Relaxed structures from a DFT study of these cases:
- an O vacancy with added H near the interface of amorphous HfO2 on amorphous In2O3
- an O vacancy near the interface of amorphous HfO2 on amorphous In2O3

They can include metastable forms and reference structures, such as a clean host or a free molecule. Learned potentials proposed many of the starting structures, and made any amorphous part.

A periodic cell (HHf40In52O157, charge +3), relaxed in HSE06:
250
Lattice="11 0 0 0 11 0 0 0 26.2338" pbc="T T T"
O 7.797 3.661 0.001
O 10.856 9.502 0.005
Hf 7.706 8.125 0.227
Hf 5.669 5.433 0.335
O 9.518 7.171 0.29
O 5.776 9.448 0.302
O 10.981 4.555 0.419
In 1.832 5.641 0.459
O 3.948 6.38 0.483
O 1.002 0.841 0.597
In 9.79 0.231 0.666
O 7.689 0.901 0.762
O 2.678 3.659 0.998
O 2.726 9.678 1.112
In 4.199 8.251 1.295
In 5.682 0.333 1.414
In 0.72 2.894 1.428
O 3.739 1.276 1.614
O 6.563 7.072 1.589
O 8.641 9.372 1.651
In 10.761 8.274 1.851
O 9.857 1.986 1.954
In 7.878 2.855 2.05
O 1.542 7.14 2.005
O 5.583 4.574 2.13
In 2.072 0.146 2.454
O 6.078 1.99 2.671
In 4.192 3.054 2.692
O 0.923 4.683 2.962
O 0.23 10.069 3.033
O 8.176 4.672 3.204
O 1.284 1.924 3.321
O 4.301 7.462 3.321
In 7.483 9.265 3.309
O 5.611 10.193 3.262
In 6.285 6.05 3.447
In 10.105 5.33 3.612
In 2.361 6.379 3.718
O 10.051 7.413 3.705
In 10.229 1.511 3.996
O 8.205 2.019 4.126
O 3.474 4.497 4.141
O 7.149 7.631 4.424
O 2.661 10.539 4.502
In 6.314 0.952 4.612
O 4.333 2.013 4.668
In 1.585 3.56 4.652
In 4.235 9.036 4.776
O 7.896 10.457 4.935
O 10.402 3.441 4.99
In 0.78 9.537 4.982
O 2.247 7.998 5.164
In 8.075 3.761 5.287
O 6.283 5.096 5.404
In 8.906 7.538 5.548
O 1.321 5.546 5.595
O 10.696 0.442 5.687
O 9.187 5.523 5.745
In 4.749 3.704 5.829
In 3.225 0.837 6.115
O 5.081 10.653 6.119
O 6.667 2.466 6.259
O 1.861 2.511 6.423
O 10.344 8.852 6.427
O 4.59 7.905 6.604
In 8.99 10.53 6.644
In 10.783 4.779 6.864
In 2.621 6.735 6.881
O 7.589 7.857 7.147
O 4.09 5.186 7.218
In 5.949 6.333 7.193
In 0.341 1.54 7.497
O 4.224 2.304 7.5
O 1.871 10.843 7.572
In 5.717 9.35 7.814
O 9.916 3.112 7.852
In 6.06 1.441 7.969
O 7.402 10.787 8.031
O 1.427 4.872 8.227
O 10.119 0.054 8.394
O 1.521 7.612 8.386
In 2.981 3.613 8.513
In 0.413 9.33 8.504
O 7.189 5.115 8.621
O 9.833 5.932 8.614
O 4.694 10.882 8.965
In 8.182 7.228 9.055
O 5.942 7.647 9.057
O 1.554 2.079 9.318
In 9.007 4.096 9.43
In 2.703 0.27 9.52
In 0.667 6.11 9.62
O 9.635 8.758 9.64
O 6.453 2.192 9.866
In 8.616 10.727 9.961
O 4.053 4.274 10.108
In 6.052 4.299 10.178
O 1.399 9.911 10.37
O 9.373 1.687 10.718
O 6.724 9.885 10.668
In 5.496 0.551 10.905
In 0.323 2.553 10.899
O 10.594 4.48 10.884
In 5.766 7.943 11.136
O 7.995 7.241 11.173
O 3.535 1.008 11.327
O 7.922 4.161 11.265
O 3.661 7.441 11.315
O 0.672 7.059 11.405
O 5.846 5.828 11.677
In 9.789 8.176 11.715
O 2.025 4.263 11.844
In 3.786 5.438 11.935
In 2.062 8.622 11.858
O 8.987 10.181 12.079
In 7.99 2.34 12.238
O 6.582 0.922 12.598
O 0.851 1.718 12.738
In 2.966 2.459 12.692
In 7.74 5.763 12.712
In 0.427 5.368 12.772
O 4.552 3.695 13.079
O 5.841 8.659 13.149
In 10.477 0.025 13.219
O 0.172 9.032 13.153
O 9.656 6.587 13.268
In 7.273 10.109 13.391
O 3.073 9.215 13.539
O 9.334 1.786 13.816
O 7.233 3.519 13.973
O 4.059 6.092 14.187
O 1.272 4.039 14.323
O 1.004 6.551 14.45
O 3.44 1.428 14.634
O 6.874 6.007 14.563
Hf 5.447 4.39 14.739
Hf 4.497 8.162 14.669
Hf 0.124 2.542 14.784
O 8.823 9.251 14.829
Hf 10.514 7.879 14.906
In 2.22 10.477 14.919
O 0.463 0.468 15.037
H 3.313 2.29 15.12
O 7.034 0.418 15.184
Hf 7.968 2.337 15.505
Hf 2.443 5.554 15.494
O 9.683 3.726 15.562
O 1.059 8.836 15.729
O 3.518 3.823 15.816
O 6.085 8.393 15.832
O 4.025 9.981 15.818
O 5.925 2.715 16.128
Hf 5.048 0.69 16.229
O 9.335 6.581 16.189
O 3.245 7.337 16.253
Hf 7.199 6.92 16.4
O 9.261 1.059 16.478
O 0.947 2.365 16.604
O 5.694 5.446 16.642
Hf 8.249 10.25 16.589
Hf 9.408 4.802 17.25
O 10.195 9.828 17.242
O 1.746 5.101 17.327
O 8.02 3.328 17.371
Hf 2.122 8.504 17.427
Hf 0.082 0.711 17.529
O 6.301 10.786 17.475
O 3.761 1.26 17.616
Hf 2.564 3.159 17.677
O 7.965 8.468 17.677
O 1.743 10.505 17.692
Hf 6.242 4.098 17.95
O 0.553 7.488 18.128
O 7.672 5.697 18.184
O 4.388 3.575 18.503
O 10.611 4.457 18.742
Hf 9.92 8.662 18.907
O 8.409 10.485 18.878
O 1.51 1.673 18.965
O 10.078 1.572 19.092
Hf 6.562 9.707 19.138
O 3.143 9.074 19.15
O 5.856 7.86 19.316
Hf 2.967 0.177 19.356
Hf 1.166 5.838 19.384
O 3.076 6.362 19.51
O 2.12 3.92 19.616
O 8.968 7.267 19.946
O 4.969 10.711 19.918
O 6.147 4.494 20.038
Hf 0.23 2.945 20.153
Hf 7.12 6.422 20.235
O 10.512 9.97 20.275
Hf 8.909 0.644 20.494
Hf 4.12 3.689 20.507
Hf 4.005 7.718 20.465
O 7.195 1.828 20.646
O 0.426 7.471 20.603
O 3.72 1.725 20.728
O 7.163 10.249 21.088
O 0.269 4.924 21.152
O 1.954 10.766 21.189
O 8.425 5.149 21.283
O 9.584 2.501 21.384
O 5.447 6.7 21.457
Hf 5.621 0.794 21.559
Hf 0.849 9.122 21.739
Hf 7.441 3.524 21.871
O 3.193 4.712 21.949
Hf 9.872 6.557 21.86
O 1.102 2.485 21.978
O 2.76 8.104 21.992
O 5.363 2.886 22.145
O 7.776 7.579 22.055
O 9.295 0.135 22.422
O 9.997 8.536 22.644
O 4.244 10.969 22.748
Hf 2.456 1.082 22.82
Hf 8.025 9.563 22.914
Hf 1.315 4.453 22.992
O 0.705 6.487 23.119
O 6.423 4.833 23.169
Hf 10.212 1.792 23.329
Hf 6.382 6.856 23.373
O 6.762 0.359 23.547
O 8.195 2.822 23.563
Hf 4.415 4.402 23.61
O 6.125 8.881 23.638
O 0.802 0.606 23.817
O 2.987 2.829 23.808
O 1.142 9.054 23.816
O 9.315 6.26 23.929
O 4.48 6.458 23.887
O 10.77 3.659 24
Hf 2.579 7.329 23.968
O 2.477 5.225 24.492
Hf 4.992 10.325 24.556
Hf 10.456 7.889 24.693
O 8.562 9.002 24.808
O 3.113 0.456 24.88
O 3.486 8.926 24.924
O 9.339 1.155 25.067
Hf 7.402 1.778 25.125
In 9.414 4.717 25.329
O 6.872 6.578 25.362
O 4.987 3.868 25.487
O 5.46 1.119 25.622
O 1.253 7.344 25.578
Hf 1.746 10.123 25.553
In 3.538 2.256 25.882

A periodic cell (Hf40In52O158), relaxed in r2SCAN:
250
Lattice="11 0 0 0 11 0 0 0 26.2338" pbc="T T T"
O 9.502 7.136 0.209
Hf 7.694 8.154 0.181
O 5.823 9.47 0.216
Hf 5.624 5.458 0.305
O 10.977 4.597 0.408
In 1.825 5.693 0.489
O 3.927 6.436 0.473
In 9.809 0.247 0.647
O 1.024 0.829 0.576
O 7.696 0.903 0.744
O 2.687 3.69 0.983
O 2.77 9.665 1.093
In 5.694 0.341 1.388
In 0.73 2.924 1.423
In 4.305 8.281 1.372
O 3.744 1.278 1.584
O 6.514 7.159 1.587
O 8.663 9.36 1.603
In 10.736 8.307 1.849
O 9.866 2.018 1.907
In 7.878 2.886 2.046
O 1.517 7.191 2.025
O 5.588 4.587 2.084
In 2.096 0.14 2.448
O 6.075 1.999 2.649
In 4.188 3.058 2.69
O 0.953 4.709 2.934
O 0.197 10.134 3.025
O 8.168 4.702 3.176
O 5.594 10.126 3.17
O 1.31 1.935 3.296
In 7.499 9.225 3.282
O 4.305 7.408 3.35
In 6.293 6.029 3.455
In 10.112 5.348 3.61
In 2.358 6.389 3.736
O 9.985 7.451 3.672
In 10.24 1.466 3.955
O 8.214 2.01 4.086
O 3.495 4.493 4.143
O 7.087 7.641 4.46
O 2.682 10.534 4.47
In 6.331 0.933 4.602
O 4.347 1.981 4.649
In 1.587 3.562 4.654
In 4.256 9.003 4.803
O 10.401 3.444 4.916
O 7.92 10.442 4.905
In 0.79 9.562 5.001
O 2.252 8.01 5.189
In 8.133 3.727 5.332
O 6.321 5.062 5.405
O 1.316 5.556 5.581
In 8.883 7.572 5.563
O 10.717 0.45 5.69
O 9.203 5.551 5.715
In 4.775 3.676 5.828
In 3.245 0.816 6.12
O 5.113 10.613 6.094
O 6.701 2.425 6.251
O 1.895 2.526 6.43
O 10.359 8.847 6.455
O 4.593 7.865 6.64
In 8.997 10.538 6.656
In 10.78 4.829 6.882
In 2.633 6.722 6.917
O 4.102 5.148 7.225
In 5.973 6.294 7.217
O 7.582 7.877 7.179
In 0.35 1.571 7.514
O 4.259 2.266 7.504
O 1.889 10.838 7.565
O 9.856 3.11 7.723
In 5.742 9.32 7.825
In 6.11 1.442 7.999
O 7.428 10.765 8.091
O 1.447 4.894 8.228
O 10.139 0.078 8.411
O 1.557 7.625 8.44
In 3.003 3.604 8.5
In 0.422 9.336 8.509
O 7.222 5.109 8.622
O 9.846 5.897 8.635
O 4.741 10.872 8.995
In 8.202 7.199 9.096
O 5.971 7.638 9.119
O 1.571 2.107 9.316
In 2.726 0.288 9.52
In 9.086 3.962 9.472
In 0.672 6.123 9.654
O 9.648 8.762 9.665
O 6.534 2.219 9.891
In 8.658 10.783 9.983
O 4.069 4.281 10.112
In 6.086 4.329 10.198
O 1.404 9.935 10.393
O 9.495 1.859 10.676
In 5.493 0.617 10.939
O 10.659 4.532 10.926
O 6.722 9.91 10.884
In 0.564 2.643 11.058
O 3.652 7.344 11.22
O 7.999 7.299 11.232
In 5.744 7.921 11.191
O 3.52 1.059 11.331
O 7.972 4.231 11.283
O 0.675 7.082 11.461
O 5.848 5.795 11.78
In 9.819 8.242 11.759
In 2.12 8.593 11.797
In 3.761 5.353 11.95
O 2.028 4.131 12.006
O 9.05 10.277 12.073
In 8.086 2.394 12.222
O 6.617 1.053 12.61
In 7.802 5.806 12.734
In 0.419 5.401 12.835
O 0.927 1.686 12.926
In 3.11 2.248 13.026
O 4.605 3.644 13.117
O 5.826 8.615 13.22
O 0.219 9.094 13.237
O 9.674 6.661 13.347
In 7.216 10.147 13.266
In 10.469 0.047 13.359
O 3.094 8.953 13.566
O 9.356 1.813 13.864
O 7.303 3.593 13.988
O 4.06 6.106 14.182
O 3.806 0.7 14.327
O 1.2 4.13 14.467
O 0.99 6.644 14.499
O 6.914 6.117 14.584
Hf 5.543 4.482 14.666
In 2.211 10.375 14.749
Hf 4.526 8.115 14.752
O 8.796 9.286 14.778
Hf 0.127 2.571 14.878
Hf 10.489 7.966 14.998
O 6.935 0.424 15.151
O 0.521 0.492 15.216
Hf 7.91 2.308 15.507
Hf 2.381 5.64 15.527
O 9.62 3.74 15.574
O 3.182 2.677 15.663
O 3.698 4.028 15.731
O 1.087 8.864 15.776
O 6.154 8.474 15.886
Hf 4.841 0.764 16.11
O 5.883 2.723 16.102
O 3.762 9.764 16.113
O 9.349 6.611 16.281
Hf 7.218 6.946 16.447
O 3.332 7.212 16.356
O 9.16 0.992 16.452
Hf 8.078 10.225 16.545
O 5.704 5.476 16.628
O 0.677 2.419 16.798
O 10.074 9.723 17.157
Hf 9.379 4.772 17.271
O 1.764 4.991 17.329
O 7.975 3.295 17.398
Hf 2.317 8.627 17.37
O 6.11 10.739 17.392
Hf 10.957 0.628 17.538
O 3.631 1.125 17.688
Hf 2.468 2.963 17.718
O 7.933 8.468 17.765
Hf 6.18 4.077 17.918
O 1.538 10.425 17.967
O 0.707 7.466 18.073
O 7.65 5.676 18.19
O 4.334 3.498 18.459
O 10.584 4.488 18.774
Hf 10.034 8.543 18.819
O 8.253 10.687 18.753
O 1.465 1.656 19.042
O 10.025 1.607 19.079
Hf 6.493 9.761 19.081
O 3.192 9.032 19.212
Hf 1.221 5.818 19.323
O 5.841 7.871 19.339
Hf 2.915 0.148 19.431
O 2.081 3.89 19.648
O 3.171 6.215 19.574
O 9.042 7.181 19.888
O 4.933 10.758 19.939
O 6.095 4.509 19.993
Hf 0.184 2.961 20.163
Hf 7.13 6.432 20.173
O 10.427 9.918 20.189
Hf 8.849 0.653 20.432
Hf 4.068 3.729 20.473
Hf 4.027 7.65 20.494
O 7.15 1.854 20.622
O 0.47 7.462 20.553
O 3.657 1.755 20.767
O 7.148 10.267 21.047
O 0.261 4.94 21.167
O 1.881 10.768 21.235
O 8.392 5.154 21.272
O 9.526 2.534 21.366
O 5.478 6.638 21.472
Hf 5.589 0.825 21.557
Hf 0.827 9.105 21.71
Hf 9.875 6.54 21.808
Hf 7.425 3.523 21.856
O 1.043 2.486 22.002
O 3.163 4.727 21.961
O 7.776 7.619 21.964
O 2.757 8.074 21.997
O 5.336 2.918 22.136
O 9.301 0.143 22.371
O 9.995 8.539 22.595
O 4.213 10.965 22.729
Hf 2.426 1.089 22.844
Hf 8.019 9.579 22.85
Hf 1.291 4.464 23.01
O 6.446 4.811 23.208
O 0.653 6.499 23.153
Hf 10.189 1.809 23.305
Hf 6.462 6.833 23.347
O 6.748 0.358 23.505
O 8.177 2.8 23.533
Hf 4.42 4.415 23.589
O 6.126 8.862 23.595
O 2.96 2.845 23.81
O 1.142 9.07 23.781
O 0.775 0.632 23.851
O 9.216 6.293 23.852
O 4.527 6.463 23.894
O 10.723 3.692 24
Hf 2.608 7.335 23.968
O 2.474 5.251 24.494
Hf 5.006 10.321 24.525
Hf 10.455 7.895 24.644
O 8.559 9.014 24.756
O 3.109 0.446 24.869
O 3.505 8.929 24.882
O 9.325 1.146 25.038
Hf 7.399 1.798 25.12
In 9.383 4.808 25.346
O 6.885 6.571 25.365
O 4.964 3.883 25.475
O 5.458 1.137 25.584
O 1.265 7.397 25.569
Hf 1.757 10.095 25.554
In 3.52 2.258 25.873
O 7.787 3.663 26.201
O 10.847 9.497 26.201
